Relaxed structures from a DFT study of these cases:
- Zn on In's site with added H near the interface of amorphous Al2O3 on bixbyite In2O3(001)
- Zn on In's site near the interface of amorphous Al2O3 on bixbyite In2O3(001)

They can include metastable forms and reference structures, such as a clean host or a free molecule. Learned potentials proposed many of the starting structures, and made any amorphous part.

A periodic cell (Al44HIn47O138Zn), relaxed in r2SCAN:
231
Lattice="10.1571 0 0 0 10.1571 0 0 0 26.5713" pbc="T T T"
O 6.481 4.032 0.125
O 1.956 4.522 0.26
O 3.873 9.481 0.346
In 2.67 7.778 0.949
In 7.87 2.701 1.117
In 0.081 4.967 1.081
In 7.597 7.763 1.138
In 0.207 9.841 1.063
In 5.283 0.583 1.25
In 2.701 2.797 1.234
In 5.341 5.441 1.256
O 9.31 1.252 2.091
O 1.193 6.448 2.138
O 6.304 9.106 2.128
O 4.192 4.044 2.234
O 3.999 6.801 2.33
O 1.713 9.181 2.411
O 3.653 1.349 2.549
O 8.731 4.145 2.48
O 6.786 6.349 2.519
O 9.068 8.671 2.461
O 6.494 1.752 2.624
O 1.361 3.644 2.676
In 7.821 0.134 3.323
In 2.647 5.255 3.319
In 9.969 2.686 3.685
In 0.473 7.774 3.65
In 5.508 7.773 3.666
In 4.906 2.689 3.772
In 2.651 0.169 3.998
In 7.78 5.237 4.061
O 1.341 1.723 4.845
O 6.432 3.695 4.829
O 9.094 6.823 4.791
O 3.991 8.736 4.755
O 6.779 9.206 4.848
O 8.734 1.285 4.867
O 3.641 4.149 4.917
O 1.717 6.366 4.881
O 6.301 6.453 5.233
O 1.238 9.125 5.212
O 4.082 1.35 5.285
O 9.203 4.045 5.26
In 0.146 0.516 6.235
In 7.77 2.714 6.234
In 0.147 5.599 6.228
In 2.66 7.785 6.22
In 7.743 7.795 6.203
In 5.218 9.981 6.207
In 2.671 2.721 6.25
In 5.2 4.918 6.251
O 6.327 1.38 7.177
O 1.25 4.065 7.243
O 4.074 6.449 7.207
O 9.171 9.134 7.172
O 8.714 6.374 7.528
O 3.627 9.223 7.538
O 1.699 1.306 7.606
O 9.108 1.745 7.643
O 6.78 4.146 7.554
O 6.399 8.769 7.619
O 4.002 3.682 7.701
O 1.325 6.829 7.654
In 7.745 0.187 8.401
In 2.64 5.244 8.481
In 4.85 7.809 8.742
In 0.471 2.734 8.809
In 5.577 2.724 8.777
In 9.929 7.798 8.754
In 2.669 0.175 9.106
In 7.772 5.266 9.085
O 9.086 3.708 9.838
O 6.4 6.845 9.822
O 6.795 1.305 9.944
O 4.021 1.739 9.916
O 1.316 8.773 9.878
O 8.716 9.249 9.935
O 3.625 6.389 9.962
O 1.647 4.161 10.095
O 6.364 4.08 10.311
O 9.173 6.477 10.302
O 4.074 9.159 10.316
O 1.253 1.377 10.383
Zn 0.042 5.019 11.169
In 5.203 0.54 11.311
In 2.695 2.712 11.293
In 7.829 2.758 11.268
In 5.254 5.626 11.257
In 2.648 7.802 11.272
In 7.732 7.798 11.258
In 0.116 9.995 11.304
O 4.121 4.067 12.153
O 6.282 9.138 12.226
O 1.214 6.331 12.323
O 9.165 1.359 12.375
O 6.445 1.839 12.62
O 8.905 4.139 12.608
O 6.812 6.36 12.588
O 9.094 8.761 12.64
O 4.048 6.92 12.659
O 1.674 9.155 12.655
O 3.625 1.312 12.841
O 1.583 3.39 13.129
In 7.666 0.122 13.418
In 2.779 5.355 13.365
In 4.953 2.741 13.836
H 2.148 2.989 13.811
In 0.393 7.689 13.764
In 5.535 7.751 13.924
In 9.865 2.685 13.951
In 7.903 5.3 14.098
In 2.563 0.028 14.27
O 3.76 4.19 14.784
O 8.919 6.967 14.869
O 6.993 8.956 14.885
O 4.162 9.025 15.002
O 1.057 1.386 15.079
O 6.721 3.558 15.07
O 8.671 1.121 15.203
O 5.794 1.224 15.193
O 6.098 6.124 15.221
O 2.163 6.284 15.239
O 9.308 4.15 15.362
O 1.102 8.869 15.43
Al 7.234 1.985 15.791
Al 8.009 8.059 15.948
Al 4.771 0.126 16.089
Al 10.152 0.147 16.094
Al 6.054 4.738 16.249
O 3.337 1.151 16.267
Al 3.054 4.914 16.273
O 1.591 3.856 16.41
Al 1.911 2.075 16.734
Al 0.048 4.763 16.728
Al 1.678 7.305 16.651
O 9.14 9.05 16.927
O 4.639 4.088 17.096
O 0.121 6.497 17.193
O 7.061 7.585 17.349
O 7.47 4.866 17.394
O 0.627 1.065 17.535
O 7.295 2.053 17.554
O 2.853 6.109 17.629
O 5.579 9.885 17.579
O 1.47 8.5 18.015
O 9.767 3.928 18.324
Al 8.003 3.459 18.416
Al 7.594 6.311 18.402
Al 9.875 8.12 18.362
O 2.456 2.773 18.463
Al 4.179 3.197 18.544
Al 5.857 8.285 18.571
Al 6.511 0.802 18.715
O 4.144 7.988 18.971
Al 0.758 0.694 19.275
Al 2.602 8.71 19.347
O 5.013 1.807 19.371
Al 1.101 3.58 19.357
Al 3.363 6.215 19.384
O 6.212 6.588 19.398
O 8.907 6.941 19.447
O 4.292 4.561 19.645
O 6.822 9.395 19.595
O 9.746 9.521 19.612
O 6.933 3.902 19.719
O 2.461 0.262 19.759
O 7.721 1.439 20.032
O 0.308 2.182 20.17
O 1.888 4.867 20.26
O 2.105 7.316 20.29
Al 5.945 5.309 20.594
Al 8.239 9.826 20.658
Al 3.936 1.012 20.767
Al 6.494 2.561 20.913
O 4.291 6.261 21.209
Al 8.57 6.778 21.254
Al 3.691 4.241 21.413
O 3.104 2.476 21.506
Al 9.271 2.265 21.563
Al 1.666 6.164 21.637
O 5.542 1.22 21.729
O 7.312 5.671 21.733
O 5.45 3.941 21.783
O 7.902 8.366 21.796
O 3.743 9.497 21.769
O 9.175 0.534 22.014
O 10.056 6.114 21.999
O 7.764 2.944 22.103
Al 3.995 7.719 22.191
O 0.155 3.39 22.5
O 2.506 4.677 22.697
Al 1.835 2.859 22.815
O 1.497 0.975 22.941
O 2.403 7.355 22.856
Al 6.941 4.235 23.083
Al 2.94 10.156 23.199
Al 6.949 8.295 23.341
Al 0.009 0.081 23.4
Al 9.96 4.954 23.402
Al 5.737 1.189 23.475
O 5.225 7.742 23.485
O 0.114 8.576 23.951
O 6.908 10.024 23.977
O 4.114 0.926 24.119
O 6.169 2.733 24.162
O 8.435 4.67 24.168
O 6.126 5.394 24.165
O 7.954 7.376 24.435
Al 1.76 7.71 24.537
O 1.663 3.154 24.597
O 0.857 5.879 24.558
O 2.5 9.357 24.654
O 9.496 1.063 24.778
Al 4.835 6.363 24.887
Al 2.332 4.875 25.145
O 4.114 4.591 25.306
Al 7.492 5.796 25.262
Al 7.929 0.361 25.374
O 3.138 6.816 25.442
Al 9.452 7.777 25.393
Al 0.471 2.26 25.573
Al 5.274 3.276 25.575
Al 3.232 0.481 25.748
O 6.023 6.74 26.285
O 0.881 8.08 26.322
O 8.613 9.154 26.303
O 4.223 2.016 26.432
O 1.595 1.178 26.525
O 6.945 1.181 26.517
O 8.793 6.345 26.542
O 9.59 3.233 26.556

A periodic cell (Al44HIn47O138Zn), relaxed in r2SCAN:
231
Lattice="10.1571 0 0 0 10.1571 0 0 0 26.5713" pbc="T T T"
O 6.481 4.032 0.128
O 1.957 4.528 0.257
O 3.875 9.481 0.346
In 2.672 7.776 0.945
In 7.872 2.7 1.116
In 0.082 4.97 1.075
In 7.598 7.763 1.137
In 0.209 9.838 1.063
In 5.286 0.582 1.247
In 2.702 2.799 1.227
In 5.344 5.441 1.255
O 9.311 1.247 2.093
O 1.19 6.447 2.142
O 6.307 9.105 2.133
O 4.195 4.044 2.228
O 4.003 6.802 2.331
O 1.715 9.177 2.412
O 3.657 1.349 2.543
O 8.735 4.145 2.482
O 6.791 6.348 2.527
O 9.07 8.662 2.473
O 6.5 1.748 2.626
O 1.365 3.645 2.671
In 7.823 0.129 3.326
In 2.651 5.255 3.314
In 9.974 2.687 3.679
In 0.477 7.772 3.659
In 5.518 7.769 3.669
In 4.911 2.687 3.763
In 2.66 0.164 3.99
In 7.79 5.235 4.064
O 1.348 1.72 4.829
O 6.439 3.689 4.825
O 9.104 6.82 4.834
O 4.002 8.731 4.754
O 8.741 1.284 4.867
O 3.651 4.148 4.906
O 1.727 6.366 4.881
O 6.788 9.197 4.858
O 6.318 6.446 5.245
O 1.25 9.123 5.215
O 4.094 1.342 5.277
O 9.206 4.047 5.264
In 0.158 0.523 6.223
In 2.683 2.715 6.234
In 7.774 2.704 6.228
In 5.212 4.904 6.246
In 0.162 5.594 6.237
In 2.68 7.78 6.218
In 7.743 7.782 6.226
In 5.224 9.973 6.21
O 6.335 1.37 7.178
O 1.268 4.061 7.21
O 4.096 6.441 7.208
O 9.171 9.146 7.155
O 3.646 9.208 7.544
O 1.715 1.291 7.586
O 9.117 1.752 7.649
O 6.8 4.129 7.553
O 8.743 6.38 7.625
O 1.343 6.832 7.648
O 6.412 8.76 7.633
O 4.025 3.668 7.676
In 7.75 0.194 8.406
In 2.672 5.237 8.469
In 9.969 7.859 8.715
In 0.499 2.728 8.789
In 5.567 2.706 8.78
In 4.88 7.789 8.757
In 2.681 0.167 9.106
In 7.785 5.205 9.101
O 6.483 6.812 9.826
O 6.795 1.3 9.95
O 4.016 1.723 9.92
O 9.132 3.727 9.896
O 1.334 8.763 9.889
O 8.719 9.238 9.927
O 1.722 4.102 10.002
O 3.671 6.383 9.964
O 6.367 4.067 10.305
O 4.097 9.142 10.317
O 1.244 1.351 10.357
O 9.324 6.577 10.425
H 10.047 6.668 11.095
In 5.186 0.548 11.333
In 2.681 2.67 11.343
In 7.799 2.734 11.299
In 5.254 5.6 11.293
In 2.678 7.804 11.296
In 7.677 7.856 11.288
In 0.118 10 11.323
Zn 0.212 4.571 11.38
O 4.139 4.027 12.158
O 1.143 6.392 12.242
O 6.255 9.15 12.25
O 9.169 1.361 12.384
O 6.417 1.827 12.638
O 8.782 4.109 12.642
O 6.793 6.384 12.595
O 9.088 8.76 12.643
O 3.999 6.859 12.691
O 1.678 9.163 12.665
O 3.624 1.29 12.844
O 1.378 3.587 12.782
In 2.673 5.251 13.334
In 7.661 0.141 13.449
In 0.404 7.694 13.794
In 4.91 2.746 13.861
In 9.979 2.728 13.934
In 5.492 7.737 13.944
In 7.882 5.305 14.125
In 2.553 0.055 14.282
O 3.802 4.278 14.784
O 8.91 6.978 14.871
O 6.968 8.955 14.886
O 4.144 9.031 15.013
O 1.055 1.398 15.085
O 6.703 3.573 15.08
O 8.671 1.125 15.21
O 5.797 1.235 15.2
O 6.112 6.149 15.245
O 2.071 6.29 15.202
O 9.319 4.157 15.356
O 1.093 8.892 15.441
Al 7.242 2.007 15.787
Al 7.992 8.066 15.948
Al 4.772 0.134 16.091
Al 10.129 0.169 16.095
O 3.341 1.168 16.263
Al 6.027 4.746 16.25
Al 3.039 4.936 16.253
O 1.592 3.87 16.41
Al 1.656 7.325 16.638
Al 1.908 2.088 16.722
Al 0.048 4.78 16.723
O 9.127 9.059 16.926
O 4.62 4.093 17.1
O 0.108 6.512 17.203
O 7.454 4.877 17.393
O 7.055 7.601 17.359
O 0.622 1.078 17.532
O 7.295 2.063 17.555
O 2.854 6.141 17.597
O 5.572 9.896 17.585
O 1.459 8.512 18.014
O 9.76 3.941 18.32
Al 7.996 3.474 18.411
Al 7.585 6.319 18.403
Al 9.864 8.129 18.36
O 2.446 2.777 18.463
Al 4.167 3.203 18.544
Al 5.852 8.297 18.575
Al 6.51 0.813 18.714
O 4.138 7.996 18.971
Al 0.753 0.701 19.269
Al 2.594 8.718 19.343
O 5.01 1.819 19.375
Al 1.091 3.584 19.352
Al 3.364 6.229 19.366
O 6.204 6.597 19.403
O 8.896 6.949 19.451
O 4.283 4.573 19.639
O 6.814 9.406 19.601
O 9.739 9.53 19.612
O 6.931 3.912 19.721
O 2.457 0.269 19.761
O 7.718 1.447 20.037
O 0.3 2.188 20.168
O 1.881 4.868 20.26
O 2.1 7.317 20.28
Al 5.938 5.316 20.594
Al 8.234 9.832 20.658
Al 3.931 1.019 20.766
Al 6.485 2.569 20.91
O 4.285 6.267 21.21
Al 8.563 6.783 21.253
Al 3.679 4.252 21.407
O 3.098 2.482 21.505
Al 9.259 2.269 21.556
Al 1.66 6.17 21.628
O 5.536 1.226 21.73
O 7.304 5.678 21.738
O 5.44 3.947 21.781
O 7.897 8.371 21.799
O 3.741 9.5 21.77
O 9.169 0.539 22.017
O 10.051 6.119 21.997
O 7.755 2.95 22.103
Al 3.991 7.724 22.19
O 0.147 3.391 22.498
O 2.497 4.682 22.699
Al 1.829 2.863 22.811
O 1.494 0.979 22.943
O 2.396 7.36 22.852
Al 6.936 4.242 23.08
Al 2.938 0.003 23.198
Al 6.945 8.297 23.341
Al 0.006 0.085 23.398
Al 9.957 4.958 23.397
Al 5.735 1.194 23.474
O 5.221 7.743 23.487
O 0.111 8.58 23.953
O 6.904 10.027 23.98
O 4.113 0.928 24.121
O 6.167 2.736 24.164
O 8.434 4.675 24.167
O 6.124 5.395 24.17
O 7.951 7.381 24.438
Al 1.757 7.713 24.531
O 1.659 3.157 24.595
O 0.852 5.885 24.558
O 2.499 9.359 24.654
O 9.494 1.063 24.781
Al 4.833 6.368 24.887
Al 2.329 4.878 25.138
O 4.112 4.595 25.307
Al 7.492 5.799 25.26
Al 7.928 0.36 25.374
O 3.136 6.821 25.44
Al 9.453 7.777 25.392
Al 0.471 2.26 25.571
Al 5.273 3.281 25.574
Al 3.233 0.481 25.746
O 6.023 6.743 26.289
O 0.88 8.082 26.325
O 8.614 9.154 26.308
O 4.225 2.018 26.431
O 1.597 1.18 26.526
O 6.947 1.179 26.52
O 8.793 6.346 26.544
O 9.592 3.232 26.559

A periodic cell (Al44HIn47O138Zn), relaxed in r2SCAN:
231
Lattice="10.1571 0 0 0 10.1571 0 0 0 26.5713" pbc="T T T"
O 6.489 4.033 0.127
O 1.965 4.52 0.266
O 3.886 9.481 0.345
In 2.685 7.776 0.951
In 7.881 2.698 1.119
In 0.091 4.964 1.085
In 7.61 7.76 1.144
In 0.22 9.837 1.066
In 5.298 0.578 1.25
In 2.713 2.792 1.238
In 5.357 5.44 1.263
O 9.322 1.245 2.092
O 1.207 6.442 2.141
O 6.317 9.1 2.138
O 4.209 4.038 2.231
O 4.016 6.798 2.336
O 1.728 9.173 2.411
O 3.671 1.342 2.547
O 8.746 4.138 2.485
O 6.805 6.342 2.531
O 9.084 8.659 2.472
O 6.513 1.744 2.626
O 1.376 3.639 2.682
In 7.834 0.123 3.329
In 2.667 5.248 3.32
In 9.986 2.673 3.688
In 0.49 7.762 3.657
In 5.535 7.76 3.68
In 4.927 2.681 3.768
In 2.676 0.153 3.995
In 7.801 5.223 4.071
O 1.359 1.698 4.831
O 6.454 3.676 4.837
O 9.119 6.808 4.822
O 4.016 8.721 4.762
O 8.753 1.268 4.87
O 3.671 4.141 4.91
O 1.741 6.357 4.884
O 6.808 9.184 4.863
O 1.264 9.105 5.212
O 4.112 1.332 5.279
O 9.217 4.03 5.266
O 6.334 6.435 5.252
In 0.164 0.483 6.226
In 2.697 2.705 6.226
In 7.789 2.692 6.243
In 0.172 5.583 6.234
In 2.687 7.77 6.226
In 7.774 7.77 6.234
In 5.244 9.963 6.214
In 5.235 4.893 6.26
O 6.353 1.353 7.19
O 1.279 4.043 7.196
O 4.108 6.43 7.213
O 9.207 9.1 7.197
O 3.661 9.199 7.547
O 1.732 1.275 7.576
O 9.131 1.707 7.636
O 6.819 4.122 7.574
O 8.754 6.346 7.601
O 6.429 8.744 7.632
O 4.034 3.658 7.681
O 1.355 6.813 7.658
In 7.774 0.153 8.418
In 2.678 5.231 8.466
In 0.509 2.698 8.757
In 5.584 2.697 8.78
In 4.894 7.777 8.751
In 9.973 7.753 8.799
In 2.693 0.171 9.098
In 7.818 5.217 9.137
O 9.089 3.605 9.844
O 6.463 6.805 9.841
O 4.021 1.732 9.931
O 1.351 8.762 9.902
O 6.797 1.264 9.951
O 1.692 4.106 9.979
O 3.655 6.395 9.977
O 8.735 9.185 9.953
O 6.364 4.054 10.316
O 4.126 9.16 10.303
O 1.253 1.348 10.355
O 9.329 6.406 10.459
Zn 0.066 4.565 11.232
In 5.2 0.54 11.334
In 2.662 2.693 11.327
In 7.777 2.699 11.294
In 5.244 5.596 11.277
In 7.746 7.766 11.302
In 2.732 7.882 11.299
In 0.124 9.996 11.32
H 0.352 6.607 11.532
O 4.125 4.036 12.16
O 1.102 6.55 12.224
O 6.274 9.117 12.239
O 9.175 1.355 12.385
O 8.739 4.096 12.629
O 6.758 6.369 12.614
O 6.41 1.806 12.651
O 1.327 3.692 12.722
O 3.951 6.855 12.707
O 9.097 8.765 12.665
O 1.686 9.197 12.688
O 3.608 1.32 12.843
In 2.67 5.242 13.334
In 7.663 0.124 13.44
In 4.907 2.751 13.859
In 9.972 2.758 13.902
In 5.485 7.745 13.937
In 0.391 7.773 13.868
In 7.867 5.307 14.125
In 2.554 0.1 14.294
O 3.781 4.273 14.788
O 8.888 6.992 14.878
O 6.948 8.971 14.898
O 4.135 9.04 15.007
O 1.038 1.442 15.082
O 6.695 3.582 15.083
O 8.657 1.13 15.209
O 5.774 1.252 15.214
O 2.03 6.318 15.165
O 9.317 4.177 15.339
O 6.091 6.159 15.254
O 1.101 8.943 15.476
Al 7.23 2.011 15.785
Al 7.973 8.082 15.957
Al 4.763 0.134 16.095
Al 10.107 0.204 16.102
O 3.322 1.166 16.261
Al 6.024 4.756 16.258
Al 3.038 4.937 16.257
O 1.584 3.892 16.412
Al 1.657 7.337 16.645
Al 1.897 2.106 16.721
Al 0.035 4.795 16.716
O 9.118 9.074 16.927
O 4.613 4.102 17.101
O 0.105 6.526 17.197
O 7.453 4.886 17.395
O 7.048 7.608 17.368
O 0.613 1.099 17.536
O 7.288 2.07 17.553
O 2.851 6.159 17.576
O 5.561 9.899 17.591
O 1.456 8.518 18.026
O 9.753 3.949 18.311
Al 7.991 3.478 18.411
Al 7.585 6.327 18.41
Al 9.859 8.144 18.362
O 2.442 2.787 18.457
Al 4.163 3.208 18.547
Al 5.845 8.3 18.584
Al 6.505 0.819 18.715
O 4.131 7.993 18.972
Al 0.753 0.713 19.271
Al 1.085 3.598 19.343
O 5.007 1.825 19.374
Al 3.34 6.226 19.368
O 6.207 6.606 19.412
Al 2.595 8.727 19.352
O 8.9 6.958 19.452
O 4.278 4.58 19.64
O 6.809 9.414 19.606
O 9.735 9.544 19.611
O 6.928 3.921 19.72
O 2.456 0.28 19.762
O 7.716 1.454 20.033
O 0.301 2.202 20.166
O 1.872 4.897 20.227
O 2.1 7.332 20.292
Al 5.941 5.327 20.6
Al 8.232 9.841 20.661
Al 3.935 1.026 20.769
Al 6.49 2.576 20.912
O 4.287 6.267 21.216
Al 8.568 6.79 21.257
Al 3.693 4.258 21.412
O 3.103 2.492 21.503
Al 9.265 2.277 21.56
Al 1.662 6.176 21.632
O 5.54 1.233 21.73
O 7.31 5.684 21.74
O 5.447 3.953 21.782
O 7.901 8.378 21.8
O 3.744 9.504 21.768
O 9.173 0.547 22.016
O 10.054 6.124 22.002
O 7.76 2.957 22.102
Al 3.995 7.726 22.194
O 0.151 3.396 22.501
O 2.489 4.689 22.675
Al 1.833 2.868 22.809
O 1.5 0.982 22.94
O 2.402 7.364 22.858
Al 6.944 4.246 23.084
Al 2.943 0.005 23.2
Al 6.951 8.301 23.345
Al 0.011 0.089 23.398
Al 9.964 4.962 23.403
Al 5.742 1.197 23.476
O 5.226 7.748 23.49
O 0.117 8.585 23.954
O 6.912 10.031 23.98
O 4.12 0.931 24.12
O 6.173 2.741 24.163
O 8.44 4.678 24.17
O 6.132 5.401 24.171
O 7.957 7.384 24.44
Al 1.764 7.716 24.539
O 1.667 3.163 24.593
O 0.862 5.885 24.562
O 2.506 9.362 24.657
O 9.503 1.067 24.781
Al 4.84 6.369 24.891
Al 2.334 4.88 25.154
O 4.116 4.594 25.299
Al 7.499 5.802 25.265
Al 7.937 0.362 25.376
O 3.143 6.821 25.448
Al 9.459 7.781 25.396
Al 0.482 2.263 25.573
Al 5.279 3.282 25.576
Al 3.243 0.483 25.749
O 6.03 6.742 26.292
O 0.889 8.083 26.326
O 8.621 9.157 26.31
O 4.234 2.018 26.433
O 1.607 1.182 26.526
O 6.954 1.181 26.519
O 8.801 6.347 26.546
O 9.6 3.234 26.559

A periodic cell (Al44HIn47O138Zn), relaxed in r2SCAN:
231
Lattice="10.1571 0 0 0 10.1571 0 0 0 26.5713" pbc="T T T"
O 6.49 4.033 0.122
O 1.962 4.515 0.268
O 3.881 9.477 0.347
In 2.677 7.773 0.951
In 7.877 2.697 1.118
In 0.087 4.962 1.086
In 7.604 7.759 1.143
In 0.213 9.836 1.065
In 2.707 2.79 1.239
In 5.291 0.578 1.251
In 5.349 5.438 1.26
O 9.315 1.246 2.092
O 1.2 6.443 2.138
O 6.311 9.101 2.134
O 4.202 4.037 2.229
O 4.008 6.797 2.334
O 1.721 9.174 2.41
O 3.662 1.342 2.547
O 8.737 4.139 2.48
O 6.794 6.344 2.524
O 9.075 8.664 2.466
O 6.504 1.746 2.625
O 1.367 3.639 2.68
In 7.827 0.127 3.328
In 2.656 5.25 3.319
In 9.974 2.678 3.688
In 0.482 7.768 3.652
In 5.518 7.766 3.673
In 4.916 2.683 3.77
In 2.66 0.16 3.996
In 7.79 5.229 4.063
O 1.346 1.707 4.835
O 6.442 3.684 4.832
O 9.104 6.817 4.799
O 4 8.729 4.759
O 8.741 1.274 4.872
O 3.656 4.144 4.907
O 1.729 6.365 4.88
O 6.79 9.195 4.857
O 6.317 6.443 5.237
O 1.246 9.117 5.211
O 4.094 1.339 5.279
O 9.204 4.037 5.259
In 0.154 0.501 6.237
In 2.679 2.711 6.231
In 7.775 2.703 6.24
In 5.219 4.906 6.249
In 0.156 5.594 6.224
In 2.667 7.783 6.224
In 7.756 7.781 6.215
In 5.224 9.97 6.212
O 6.331 1.368 7.181
O 1.263 4.055 7.195
O 4.095 6.446 7.2
O 9.185 9.116 7.188
O 3.639 9.214 7.548
O 1.711 1.294 7.592
O 9.112 1.732 7.645
O 6.796 4.13 7.571
O 8.729 6.361 7.551
O 6.407 8.751 7.626
O 4.022 3.668 7.671
O 1.333 6.825 7.652
In 7.753 0.165 8.393
In 2.673 5.245 8.439
In 0.49 2.732 8.779
In 5.559 2.712 8.781
In 4.86 7.799 8.759
In 9.941 7.77 8.788
In 2.668 0.171 9.112
In 7.797 5.243 9.106
O 6.771 1.264 9.932
O 4 1.743 9.937
O 9.122 3.675 9.878
O 6.412 6.832 9.85
O 1.318 8.767 9.892
O 1.711 4.14 9.977
O 3.634 6.388 9.96
O 8.721 9.243 9.951
O 6.374 4.067 10.322
O 4.074 9.152 10.327
O 1.234 1.363 10.362
O 9.185 6.429 10.357
In 7.812 2.668 11.212
Zn 0.255 4.965 11.164
In 5.17 0.538 11.332
In 2.633 2.706 11.339
In 5.229 5.612 11.276
In 2.657 7.803 11.296
In 7.729 7.816 11.274
In 0.118 10.014 11.316
H 8.13 5.054 11.98
O 4.115 4.035 12.159
O 6.274 9.143 12.245
O 1.219 6.425 12.3
O 9.183 1.453 12.42
O 8.606 4.367 12.483
O 6.434 1.836 12.618
O 6.819 6.359 12.614
O 1.298 3.657 12.74
O 4.024 6.869 12.688
O 9.082 8.818 12.661
O 1.671 9.194 12.665
O 3.614 1.306 12.85
In 7.65 0.155 13.448
In 2.679 5.258 13.352
In 4.916 2.749 13.834
In 0.392 7.717 13.766
In 5.505 7.749 13.925
In 10.087 2.684 13.954
In 2.579 0.034 14.279
In 7.842 5.35 14.263
O 3.81 4.257 14.793
O 8.912 7.016 14.892
O 6.965 8.967 14.899
O 4.161 9.028 15.013
O 1.096 1.364 15.109
O 6.718 3.575 15.1
O 8.698 1.13 15.219
O 5.811 1.234 15.181
O 2.09 6.258 15.233
O 9.366 4.17 15.26
O 6.065 6.147 15.28
O 1.099 8.867 15.446
Al 7.253 1.996 15.787
Al 7.999 8.105 15.97
Al 4.798 0.128 16.089
Al 10.155 0.149 16.111
O 3.372 1.156 16.294
Al 5.996 4.728 16.274
Al 3.035 4.917 16.262
O 1.591 3.833 16.398
Al 1.65 7.299 16.646
Al 0.058 4.76 16.696
Al 1.936 2.063 16.751
O 9.137 9.068 16.952
O 4.607 4.068 17.118
O 0.097 6.485 17.195
O 7.463 4.862 17.379
O 7.073 7.593 17.365
O 0.641 1.059 17.546
O 7.294 2.05 17.553
O 2.84 6.107 17.619
O 5.596 9.878 17.58
O 1.459 8.485 18.024
O 9.758 3.913 18.287
Al 7.995 3.456 18.41
Al 7.602 6.305 18.4
Al 9.867 8.124 18.38
O 2.443 2.768 18.473
Al 4.164 3.181 18.564
Al 5.857 8.278 18.58
Al 6.514 0.796 18.719
O 4.142 7.978 18.966
Al 0.759 0.695 19.288
Al 1.084 3.584 19.345
Al 2.603 8.705 19.345
O 5.011 1.797 19.379
Al 3.341 6.201 19.381
O 6.214 6.576 19.392
O 8.906 6.937 19.458
O 6.815 9.39 19.611
O 9.745 9.523 19.626
O 6.932 3.901 19.716
O 4.28 4.552 19.656
O 2.462 0.257 19.766
O 7.718 1.435 20.033
O 0.299 2.19 20.17
O 1.863 4.883 20.235
O 2.112 7.319 20.301
Al 5.945 5.31 20.597
Al 8.235 9.825 20.668
Al 3.942 1.003 20.777
Al 6.498 2.558 20.915
O 4.298 6.255 21.215
Al 8.571 6.776 21.263
Al 3.705 4.235 21.424
O 3.11 2.472 21.511
Al 9.273 2.264 21.57
Al 1.664 6.16 21.637
O 5.548 1.217 21.735
O 7.312 5.67 21.736
O 5.457 3.936 21.787
O 7.903 8.364 21.806
O 3.748 9.493 21.775
O 9.174 0.534 22.021
O 10.056 6.111 22.008
O 7.767 2.945 22.102
Al 3.996 7.713 22.193
O 0.157 3.385 22.508
O 2.499 4.674 22.679
Al 1.838 2.856 22.815
O 1.5 0.971 22.941
O 2.405 7.348 22.862
Al 6.945 4.234 23.086
Al 2.943 10.151 23.203
Al 6.95 8.29 23.349
Al 0.013 0.077 23.403
Al 9.963 4.95 23.409
Al 5.741 1.185 23.481
O 5.225 7.738 23.49
O 0.116 8.571 23.954
O 6.911 10.02 23.983
O 4.117 0.922 24.123
O 6.174 2.73 24.165
O 8.438 4.667 24.172
O 6.13 5.391 24.169
O 7.956 7.371 24.441
Al 1.763 7.706 24.541
O 1.671 3.152 24.598
O 0.863 5.872 24.563
O 2.502 9.354 24.659
O 9.502 1.059 24.782
Al 4.838 6.361 24.89
Al 2.335 4.873 25.157
O 4.116 4.587 25.3
Al 7.494 5.789 25.269
Al 7.935 0.357 25.378
O 3.142 6.812 25.45
Al 9.455 7.772 25.397
Al 0.479 2.257 25.575
Al 5.279 3.275 25.576
Al 3.238 0.478 25.751
O 6.026 6.737 26.289
O 0.885 8.075 26.324
O 8.618 9.15 26.307
O 4.23 2.014 26.433
O 1.602 1.175 26.527
O 6.95 1.178 26.519
O 8.797 6.341 26.547
O 9.597 3.23 26.557
